Relaxed point defects in ThSnI6 (P21/m)

Each is one defect in a periodic cell, named by the atoms that it adds and removes. Nearby atoms may have rearranged, and its site needn't be the most stable one. Unless it was free, the lattice is the bulk crystal's, which may come from another functional.

In in place of one Sn atom (I36InSn5Th6, charge -1), loosely relaxed in r2SCAN+rVV10:
48
Lattice="0 9.9651 0 -10.9381 0 6.9774 4.3481 0 13.9709" pbc="T T T"
I -1.054 5.628 1.46
I -1.039 9.317 1.472
I -3.236 2.47 2.373
I -3.166 7.459 4.576
I 1.033 7.465 4.576
I -5.29 0.616 5.465
I -1.142 0.642 5.508
I -5.224 4.299 5.478
I -1.12 4.323 5.5
Sn -5.534 7.722 6.741
Th -1.093 7.444 6.87
Th -9.872 7.455 6.858
In -7.669 2.548 7.061
Th -3.275 2.504 7.096
Sn 1.07 2.507 7.206
I 1.029 5.624 8.41
I -7.82 5.65 8.355
I -7.81 9.326 8.373
I 1.007 9.282 8.41
I -3.15 5.641 8.483
I -3.158 9.304 8.483
I -10.037 2.498 9.396
I -5.306 2.484 9.357
I -1.105 2.48 9.391
I -5.396 7.461 11.511
I 3.24 7.469 11.536
I -1.181 7.467 11.588
I -7.552 0.644 12.474
I -3.375 0.629 12.477
I -7.535 4.297 12.471
I -3.374 4.322 12.466
I 1.124 4.296 12.547
I 1.11 0.655 12.552
Sn -7.668 7.497 13.666
Sn 1.091 7.564 13.731
Th -3.31 7.455 13.851
Th -5.475 2.471 14.043
Th 3.272 2.491 14.073
Sn -1.105 2.57 14.245
I -5.417 5.624 15.434
I -1.244 5.624 15.443
I -5.422 9.297 15.429
I -1.256 9.271 15.438
I -7.604 2.466 16.311
I -3.415 2.473 16.395
I -3.382 7.476 18.557
I -5.707 0.599 19.423
I -5.709 4.387 19.401

In in place of one Sn atom (I36InSn5Th6, charge +1), loosely relaxed in r2SCAN+rVV10:
48
Lattice="0 9.9651 0 -10.9381 0 6.9774 4.3481 0 13.9709" pbc="T T T"
I -0.933 5.6 1.406
I -1.032 9.35 1.496
I -3.176 2.486 2.327
I -3.254 7.393 4.563
I 0.989 7.442 4.621
I -1.211 4.266 5.44
I -1.196 0.604 5.463
I -5.37 0.691 5.467
I -5.535 4.265 5.589
Sn -5.464 7.884 6.686
Th -9.897 7.587 6.815
Th -1.133 7.402 6.882
Th -3.234 2.445 7.067
Sn 1.134 2.45 7.236
In -7.613 3.429 7.495
I -3.246 5.585 8.446
I 0.966 5.585 8.416
I 0.957 9.243 8.44
I -7.82 9.358 8.362
I -3.219 9.32 8.49
I -7.732 5.932 8.643
I -9.751 2.479 9.224
I -5.549 2.43 9.263
I -1.206 2.462 9.389
I 3.345 7.343 11.513
I -1.188 7.402 11.549
I -5.418 7.441 11.555
I -3.39 0.601 12.442
I -3.399 4.279 12.434
I -7.586 0.609 12.512
I 1.155 0.575 12.472
I 1.227 4.246 12.472
I -7.575 4.26 12.519
Sn -7.698 7.472 13.726
Sn 1.006 7.533 13.668
Th -3.318 7.419 13.844
Th 3.24 2.411 13.995
Th -5.467 2.434 14.056
Sn -1.141 2.52 14.177
I -5.384 5.573 15.441
I -1.209 5.584 15.374
I -1.212 9.243 15.378
I -5.404 9.268 15.435
I -7.601 2.448 16.338
I -3.351 2.419 16.354
I -3.375 7.519 18.561
I -5.629 0.622 19.398
I -5.353 4.287 19.519

In in place of one Sn atom (I36InSn5Th6, atomic moments summing to 0.7 μB), relaxed in r2SCAN+rVV10:
48
Lattice="0 9.9651 0 -10.9381 0 6.9774 4.3481 0 13.9709" pbc="T T T"
I -1.002 5.627 1.455
I -1.034 9.313 1.484
I -3.206 2.475 2.35
I -3.22 7.446 4.568
I 1.008 7.452 4.595
I -1.196 0.631 5.486
I -5.39 0.652 5.505
I -5.377 4.28 5.513
I -1.188 4.312 5.476
Sn -5.493 7.795 6.728
Th -1.12 7.428 6.869
Th -9.861 7.497 6.858
Th -3.277 2.487 7.083
Sn 1.086 2.48 7.224
In -7.656 2.924 7.238
I -3.201 5.61 8.449
I 0.985 5.611 8.41
I -7.8 9.275 8.435
I 0.964 9.269 8.413
I -7.764 5.677 8.459
I -3.199 9.324 8.471
I -9.899 2.467 9.339
I -5.438 2.464 9.315
I -1.171 2.471 9.392
I -5.416 7.444 11.528
I 3.324 7.459 11.535
I -1.178 7.446 11.571
I -3.391 4.305 12.446
I -7.576 0.624 12.498
I -3.388 0.613 12.462
I 1.16 0.635 12.499
I -7.56 4.28 12.5
I 1.19 4.29 12.499
Sn -7.678 7.493 13.693
Sn 1.067 7.565 13.7
Th -3.313 7.443 13.838
Th -5.477 2.454 14.046
Th 3.276 2.467 14.043
Sn -1.109 2.563 14.203
I -5.396 5.603 15.432
I -1.222 5.608 15.389
I -5.408 9.288 15.432
I -1.232 9.263 15.402
I -7.604 2.453 16.327
I -3.378 2.455 16.357
I -3.374 7.478 18.565
I -5.554 4.348 19.423
I -5.561 0.651 19.457
